Relaxed structures from a DFT study of an ordered monolayer of the amine C12H27N (R-NH2 → RNH2*, R = dodecyl) on bare monoclinic HfO2(-111)

They can include metastable forms, forms that only their symmetry keeps from distorting, and reference structures, such as a clean host or a free molecule. Many lattices were held, and may come from another functional. Learned potentials proposed many of the starting structures, and made any amorphous part.

A slab (24 C, 54 H, 12 Hf, 2 N and 24 O atoms), relaxed in rev-vdW-DF2 with the first 12 atoms held:
116
Lattice="6.2653 3.6776 0 -5.6051 3.6776 0 0 0 48" pbc="T T F"
O -3.946 3.174 1
O 4.985 4.093 1.448
O -1.22 4.177 1.553
Hf -2.428 2.306 1.904
O 2.559 4.306 1.949
O 1.771 1.988 2.135
Hf 3.791 2.556 2.16
Hf 0.645 3.773 2.445
Hf -5.026 3.994 2.425
O 0.221 5.776 2.943
O -0.571 2.208 3.154
O -3.358 3.061 3.492
O 3.722 2.868 4.127
O 1.024 3.846 4.5
O 0.231 0.262 4.728
Hf -0.113 5.698 5.031
Hf -0.286 2.23 5.3
O -1.376 4.098 5.278
O -2.241 1.671 5.536
Hf -3.338 3.512 5.51
Hf 2.753 3.766 5.735
O 1.774 1.817 6.065
O 1.618 5.608 6.284
O 4.523 2.947 6.585
O -0.302 2.538 7.341
O -3.048 3.536 7.696
O 2.403 3.653 7.818
Hf 1.405 1.749 8.342
Hf 2.015 5.628 8.426
Hf 4.471 3.199 8.544
O 0.02 5.083 8.585
O -5.361 3.739 8.773
Hf -1.208 3.487 8.916
O 3.961 5.153 9.172
O -2.337 5.406 9.36
O 0.436 2.684 9.836
H 1.101 4.299 10.692
N 1.623 5.201 10.807
H -1.608 2.189 11.139
H -2.977 3.109 11.095
H -5.13 3.56 11.105
N -1.957 3.155 11.162
H 2.499 4.966 11.284
H -0.201 6.113 11.276
C 0.865 6.254 11.532
H 3.508 2.248 12.077
H -3.484 4.891 12.305
C -1.605 3.826 12.421
H -0.528 4.06 12.399
C -2.456 5.069 12.673
H 0.05 1.119 13.108
C 1.016 6.333 13.056
H 4.831 3.854 13.241
H -1.756 3.131 13.27
H 2.09 6.4 13.323
H 0.636 5.419 13.547
C 5.883 3.896 13.587
H 1.284 2.863 14.106
H 2.749 3.845 14.055
C -2.492 5.389 14.163
C 2.304 2.949 14.53
H -1.46 5.5 14.548
H -2.91 4.516 14.702
C -0.372 0.395 15.11
H -2.155 1.619 15.148
H -0.651 2.541 15.126
H 0.673 0.443 15.472
C -1.13 1.647 15.567
H -0.153 6.858 15.592
C 2.226 3.145 16.042
H 1.933 5.287 16.035
H 0.434 4.357 16.056
H 1.762 2.249 16.498
H 3.253 3.187 16.455
C 1.459 4.389 16.475
H -3.01 3.056 17.043
H -1.511 3.982 17.02
C -1.223 1.834 17.084
H -0.205 1.873 17.517
C -1.994 3.099 17.48
H 4.557 4.628 17.54
C 1.385 4.54 17.994
H -0.398 5.762 18.031
H 1.105 6.682 18.012
H 0.911 3.639 18.427
H 2.412 4.562 18.408
C 0.628 5.785 18.449
H -3.894 4.537 18.925
H -2.393 5.461 18.9
C -2.108 3.316 18.991
H -1.094 3.359 19.433
C -2.88 4.583 19.367
H -2.596 2.437 19.454
H -0.376 0.73 19.966
H 4.382 3.496 19.983
C 0.553 5.94 19.968
C 5.405 3.517 20.408
H 0.072 5.045 20.408
H 1.578 5.961 20.385
H 0.836 2.371 20.775
H 2.343 3.279 20.766
C -2.999 4.813 20.875
C 1.841 2.412 21.233
H -3.495 3.943 21.344
H -1.988 4.855 21.323
C 5.319 3.687 21.925
H -1.202 2.179 21.959
H 3.536 4.948 21.963
C -1.696 1.274 22.348
H -5.53 3.7 22.346
H -0.776 6.475 22.363
C 1.709 2.646 22.738
H 1.156 3.575 22.955
H 1.171 1.817 23.226
H 2.697 2.726 23.218
H -1.75 1.368 23.444

A slab (24 C, 54 H, 12 Hf, 2 N and 24 O atoms), relaxed in rev-vdW-DF2 with the first 12 atoms held:
116
Lattice="6.2653 3.6776 0 -5.6051 3.6776 0 0 0 48" pbc="T T F"
O -3.946 3.174 1
O 4.985 4.093 1.448
O -1.22 4.177 1.553
Hf -2.428 2.306 1.904
O 2.559 4.306 1.949
O 1.771 1.988 2.135
Hf 3.791 2.556 2.16
Hf 0.645 3.773 2.445
Hf -5.026 3.994 2.425
O 0.221 5.776 2.943
O -0.571 2.208 3.154
O -3.358 3.061 3.492
O 3.736 2.896 4.135
O 1.034 3.86 4.502
O 0.223 0.262 4.743
Hf -0.128 5.706 5.043
O -1.394 4.105 5.195
Hf -0.286 2.249 5.285
Hf -3.332 3.532 5.497
O -2.232 1.671 5.578
Hf 2.784 3.746 5.759
O 1.763 1.841 6.032
O 1.608 5.588 6.28
O 4.514 2.863 6.678
O -0.279 2.697 7.302
O -3.059 3.574 7.617
O 2.424 3.684 7.857
Hf 1.386 1.767 8.296
Hf 1.963 5.689 8.312
O -5.412 3.777 8.647
Hf 4.425 3.205 8.71
Hf -1.228 3.486 8.932
O 0.078 5.138 8.929
O -2.471 1.662 9.262
O -2.388 5.347 9.309
O 0.372 2.539 9.798
H 4.459 4.666 10.857
N 4.767 3.726 11.164
H 5.793 3.778 11.202
N -1.493 3.654 11.266
H -3.404 2.838 11.39
H -0.988 4.527 11.457
H -3.327 4.601 11.505
H -0.899 2.883 11.594
C -2.837 3.673 11.845
H 2.134 2.942 12.051
H 2.447 4.655 12.295
C 4.222 3.429 12.507
C 2.712 3.65 12.672
H -1.139 6.061 12.776
H 4.733 4.055 13.264
C -2.882 3.552 13.36
H 1.349 6.527 13.407
H 0.855 0.928 13.487
H -2.434 2.589 13.676
H -2.259 4.343 13.817
C -4.314 3.658 13.862
H 0.259 2.933 14.054
H 0.489 4.682 14.136
C 2.346 3.549 14.164
C 0.867 3.722 14.537
H 2.692 2.574 14.558
H 2.932 4.308 14.719
H -0.696 1.033 15.426
C -4.451 3.606 15.378
H -0.246 6.637 15.386
H -4.039 2.651 15.757
C 5.974 3.763 15.833
H -3.829 4.401 15.831
H -1.422 3.046 16.084
C 0.653 3.684 16.06
H -1.209 4.797 16.126
H 1.05 2.728 16.456
C -0.799 3.848 16.524
H 1.271 4.474 16.528
H 3.726 3.122 17.293
C 5.793 3.754 17.345
H 3.946 4.872 17.331
H 0.139 0.88 17.797
C 4.334 3.925 17.755
H 0.584 6.485 17.76
H -3.026 3.199 18.104
C -0.954 3.833 18.051
H -2.81 4.949 18.135
H -0.546 2.883 18.448
C -2.398 4.001 18.534
H -0.327 4.631 18.49
H 2.054 3.287 19.193
H 2.269 5.037 19.221
C 4.118 3.922 19.265
H -1.541 1.048 19.724
H 4.507 2.976 19.69
C 2.653 4.094 19.657
H 1.196 1.423 20.129
H -4.617 3.35 20.109
C -2.549 3.993 20.059
H -2.14 3.047 20.464
C -3.994 4.158 20.536
H -1.927 4.797 20.496
H 0.361 3.448 21.065
H 0.559 5.197 21.08
C 2.415 4.101 21.166
C 0.941 4.263 21.535
H 2.805 3.161 21.603
H 3.007 4.913 21.63
H -0.426 1.579 22.15
H 5.647 3.491 22.144
C -4.145 4.159 22.059
C 0.01 0.636 22.52
H 2.076 1.294 22.487
H -3.724 3.221 22.466
C 0.682 4.281 23.04
H -0.391 4.393 23.265
H 1.028 3.348 23.513
H 1.214 5.115 23.525
H -0.069 0.642 23.618

A slab (24 C, 54 H, 12 Hf, 2 N and 24 O atoms), relaxed in rev-vdW-DF2 with the first 12 atoms held:
116
Lattice="6.2653 3.6776 0 -5.6051 3.6776 0 0 0 48" pbc="T T F"
O -3.946 3.174 1
O 4.985 4.093 1.448
O -1.22 4.177 1.553
Hf -2.428 2.306 1.904
O 2.559 4.306 1.949
O 1.771 1.988 2.135
Hf 3.791 2.556 2.16
Hf 0.645 3.773 2.445
Hf -5.026 3.994 2.425
O 0.221 5.776 2.943
O -0.571 2.208 3.154
O -3.358 3.061 3.492
O 3.738 2.909 4.137
O 1.039 3.857 4.503
O 0.229 0.266 4.742
Hf -0.13 5.707 5.055
O -1.403 4.109 5.167
Hf -0.282 2.253 5.264
Hf -3.335 3.536 5.492
O -2.22 1.679 5.596
Hf 2.796 3.747 5.774
O 1.754 1.846 6.06
O 1.619 5.586 6.284
O 4.5 2.85 6.682
O -0.251 2.788 7.264
O -3.045 3.589 7.603
O 2.444 3.699 7.893
Hf 1.402 1.8 8.305
Hf 1.972 5.71 8.325
O 0.189 0.146 8.528
Hf 4.451 3.243 8.759
Hf -1.235 3.503 8.833
O 0.084 5.163 8.894
O -2.453 1.699 9.293
O -2.389 5.328 9.359
O 0.284 2.585 9.771
H 0.407 0.825 11.101
N 4.959 3.283 11.101
H 1.372 6.42 11.138
H -0.263 3.431 11.412
H 4.331 3.996 11.496
H -0.924 6.043 11.491
C 0.744 7.231 11.554
H 1.686 2.817 12.18
N -0.148 3.918 12.314
H 1.856 4.575 12.253
C 1.274 3.726 12.663
H -3.353 2.745 13.032
H -0.732 3.418 12.993
C -5.347 3.581 13.073
H -3.378 4.509 13.079
H -0.263 0.791 13.486
C -3.872 3.61 13.494
H 0.425 6.371 13.51
H 3.422 2.685 14.073
C 1.483 3.646 14.166
H 3.492 4.447 14.174
H 0.944 2.762 14.558
C 2.954 3.561 14.563
H 1.016 4.524 14.651
H -1.721 2.62 14.969
C -3.67 3.56 15.013
H -1.665 4.385 15.058
C -2.203 3.499 15.445
H 2.062 6.358 15.421
H -4.152 4.441 15.479
H -0.501 6.217 16.011
C 3.153 3.472 16.074
H 5.153 4.298 16.121
H 2.619 2.583 16.461
C 4.618 3.406 16.499
H 2.669 4.343 16.559
H -0.057 2.472 16.903
C -2.011 3.406 16.961
H -0.008 4.231 17.02
H -2.547 2.517 17.344
C -0.544 3.338 17.393
H -2.495 4.276 17.446
C 4.799 3.306 18.013
H 1.147 6.059 17.954
H 0.528 0.462 18.078
H -1.342 6.091 18.387
C 0.656 6.92 18.448
H 4.307 4.172 18.497
H 1.602 2.307 18.832
C -0.354 3.229 18.908
H 1.642 4.064 18.959
H -0.885 2.333 19.282
C 1.113 3.166 19.333
H -0.843 4.092 19.401
H 2.799 5.889 19.866
H -3.427 3.969 19.991
C 0.846 6.808 19.962
H 0.319 5.909 20.335
C -3.949 3.07 20.373
H -0.303 0.314 20.459
H 3.277 2.137 20.737
C 1.321 3.051 20.844
H 3.312 3.893 20.858
H 0.803 2.15 21.222
C 2.796 2.995 21.244
H 0.837 3.909 21.35
H -1.783 2.016 21.75
C -3.723 2.957 21.881
H -1.723 3.774 21.852
C -2.241 2.886 22.257
H 2.019 5.74 22.267
H -4.194 3.821 22.389
C 3.012 2.886 22.752
H 4.084 2.855 23.009
H 2.544 1.974 23.155
H 2.565 3.744 23.279
C -1.987 2.79 23.761
H -0.909 2.745 23.983
H -2.454 1.889 24.189
H -2.4 3.662 24.293

A slab (12 C, 27 H, 12 Hf, 1 N and 24 O atoms), relaxed in rev-vdW-DF2 with the first 12 atoms held:
76
Lattice="6.2653 3.6776 0 -5.6051 3.6776 0 0 0 48" pbc="T T F"
O -3.946 3.174 1
O 4.985 4.093 1.448
O -1.22 4.177 1.553
Hf -2.428 2.306 1.904
O 2.559 4.306 1.949
O 1.771 1.988 2.135
Hf 3.791 2.556 2.16
Hf 0.645 3.773 2.445
Hf -5.026 3.994 2.425
O 0.221 5.776 2.943
O -0.571 2.208 3.154
O -3.358 3.061 3.492
O 3.723 2.879 4.133
O 1.026 3.843 4.498
O 0.233 0.261 4.73
Hf -0.118 5.696 5.038
Hf -0.282 2.228 5.273
O -1.381 4.1 5.269
O -2.235 1.673 5.544
Hf -3.343 3.509 5.511
Hf 2.755 3.768 5.753
O 1.776 1.822 6.075
O 1.615 5.592 6.283
O 4.523 2.952 6.606
O -0.272 2.575 7.307
O -3.071 3.54 7.673
O 2.421 3.655 7.862
Hf 1.417 1.743 8.357
Hf 2.007 5.64 8.456
Hf 4.479 3.191 8.574
O 0.011 5.09 8.571
Hf -1.2 3.436 8.836
O -5.371 3.748 8.778
O -2.276 1.544 9.189
O -2.335 5.358 9.377
O 0.366 2.666 9.819
H 1.073 4.264 10.69
N 1.708 5.087 10.738
H -3.55 3.828 10.886
H 2.623 4.734 11.046
H 0.388 6.652 11.267
C 1.271 6.136 11.688
H 2.926 2.241 11.831
C -3.853 3.447 11.878
H 0.605 1.539 12.338
H -2.977 2.902 12.282
H 0.964 5.699 12.658
C 1.456 0.975 12.763
C 2.68 1.891 12.852
H 4.002 4.358 12.868
H -2.05 4.976 13.188
H 1.631 3.685 13.446
C 2.498 3.085 13.785
H -4.447 4.321 13.777
H -1.215 2.765 13.926
C 3.738 3.976 13.876
H 4.604 3.363 14.192
H 2.689 5.752 14.532
H 2.234 2.727 14.799
C 3.567 5.151 14.838
C -1.473 2.383 14.934
H -0.184 4.842 14.982
H -0.599 1.789 15.261
H -2.548 4.152 15.565
H 3.324 4.762 15.845
C -1.672 3.559 15.89
C -0.452 4.475 15.993
H 0.841 6.958 16.002
H 0.42 3.888 16.341
H 4.067 2.572 16.576
H -1.924 3.172 16.896
C -0.662 5.672 16.922
C 0.56 6.586 17.001
H 1.433 6.049 17.408
H 5.98 3.784 17.644
H -0.919 5.306 17.933

A slab (12 C, 27 H, 12 Hf, 1 N and 24 O atoms), relaxed in rev-vdW-DF2 with the first 12 atoms held:
76
Lattice="6.2653 3.6776 0 -5.6051 3.6776 0 0 0 48" pbc="T T F"
O -3.946 3.174 1
O 4.985 4.093 1.448
O -1.22 4.177 1.553
Hf -2.428 2.306 1.904
O 2.559 4.306 1.949
O 1.771 1.988 2.135
Hf 3.791 2.556 2.16
Hf 0.645 3.773 2.445
Hf -5.026 3.994 2.425
O 0.221 5.776 2.943
O -0.571 2.208 3.154
O -3.358 3.061 3.492
O 3.74 2.914 4.133
O 1.04 3.859 4.5
O 0.227 0.268 4.741
Hf -0.128 5.707 5.047
O -1.401 4.109 5.157
Hf -0.282 2.256 5.272
Hf -3.332 3.543 5.495
O -2.215 1.68 5.615
Hf 2.793 3.746 5.765
O 1.75 1.85 6.055
O 1.624 5.59 6.271
O 4.491 2.834 6.668
O -0.234 2.821 7.277
O -3.033 3.613 7.609
O 2.435 3.696 7.882
Hf 1.402 1.802 8.316
Hf 1.972 5.717 8.303
O 0.183 0.15 8.447
Hf 4.443 3.247 8.727
Hf -1.219 3.508 8.857
O 0.1 5.172 8.93
O -2.457 1.701 9.243
O -2.377 5.348 9.372
O 0.252 2.524 9.807
H -0.741 0.955 10.781
H -4.079 3.349 10.766
N 5.069 3.713 10.951
H 4.191 3.921 11.439
H 0.3 5.496 11.424
H -1.701 3.102 11.725
C -4.491 3.377 11.793
C 0.34 6.535 11.796
H 1.115 0.772 12.064
H 2.729 5.216 12.423
C -3.559 2.606 12.722
H 0.634 2.998 12.719
C -2.141 3.178 12.739
H -0.036 6.527 12.835
H -2.188 4.261 12.968
H -1.166 1.402 13.5
C -1.21 2.484 13.731
H -3.972 2.619 13.75
C 0.21 3.053 13.742
H 3.007 2.856 13.795
H 0.169 4.13 14
H 1.177 1.257 14.466
C 1.126 2.331 14.731
H -1.642 2.552 14.75
C 2.543 2.902 14.802
H -0.287 6.476 14.942
H 2.495 3.976 15.065
H -2.091 4.783 15.52
H 0.673 2.368 15.741
C 3.435 2.172 15.808
C -0.768 6.445 15.94
H 2.042 6.299 16.038
H 4.761 3.822 16.269
H 0.21 4.622 16.561
H 2.942 2.181 16.8
C 0.136 5.672 16.901
C 1.537 6.273 17.019
H -4.77 3.633 17.391
H 2.173 5.694 17.706
H -0.339 5.637 17.898

A slab (12 C, 27 H, 12 Hf, 1 N and 24 O atoms), relaxed in rev-vdW-DF2 with the first 12 atoms held:
76
Lattice="6.2653 3.6776 0 -5.6051 3.6776 0 0 0 48" pbc="T T F"
O -3.946 3.174 1
O 4.985 4.093 1.448
O -1.22 4.177 1.553
Hf -2.428 2.306 1.904
O 2.559 4.306 1.949
O 1.771 1.988 2.135
Hf 3.791 2.556 2.16
Hf 0.645 3.773 2.445
Hf -5.026 3.994 2.425
O 0.221 5.776 2.943
O -0.571 2.208 3.154
O -3.358 3.061 3.492
O 3.733 2.898 4.136
O 1.036 3.855 4.503
O 0.228 0.264 4.741
Hf -0.128 5.705 5.048
O -1.396 4.107 5.195
Hf -0.283 2.247 5.271
Hf -3.334 3.535 5.495
O -2.228 1.676 5.583
Hf 2.791 3.743 5.772
O 1.751 1.846 6.062
O 1.616 5.582 6.284
O 4.509 2.868 6.667
O -0.277 2.714 7.292
O -3.065 3.585 7.605
O 2.44 3.68 7.896
Hf 1.389 1.785 8.337
Hf 1.971 5.704 8.323
O 0.196 0.121 8.636
Hf 4.444 3.202 8.733
O 0.058 5.139 8.825
Hf -1.234 3.467 8.866
O -2.461 1.695 9.284
O -2.393 5.301 9.378
O 0.302 2.602 9.807
H 1.358 5.732 10.849
N 4.662 3.409 11.089
H 4.05 4.231 11.18
H 0.154 0.846 11.265
H 4.166 2.621 11.521
H 1.763 3.409 11.778
C 5.933 3.692 11.802
C 1.226 6.143 11.867
H -4.039 2.782 12.212
H -0.26 4.635 12.394
C 1.703 3.843 12.795
H 5.718 4.035 12.834
H -3.154 4.856 12.776
C 0.717 5.009 12.759
H 2.707 4.238 13.054
H 0.349 2.331 13.535
C 2.377 1.608 13.796
H -2.408 2.616 13.809
C 1.346 2.738 13.786
H 0.547 5.397 13.782
H 3.377 2.029 14.023
H -4.541 3.752 14.577
C -2.51 3.049 14.825
H 1.258 3.163 14.807
C -3.543 4.176 14.799
H 4.522 4.039 14.854
H -1.515 3.466 15.075
H 2.405 5.209 15.567
C -2.863 1.942 15.818
H -3.624 4.616 15.813
C 4.419 4.48 15.866
H -0.46 5.436 15.892
H -0.848 1.207 16.124
H 3.041 2.987 16.602
H -2.964 2.383 16.83
C 4.044 3.377 16.858
C -0.553 5.905 16.887
H 0.449 6.263 17.176
H -0.849 5.118 17.599
H 3.951 3.816 17.869
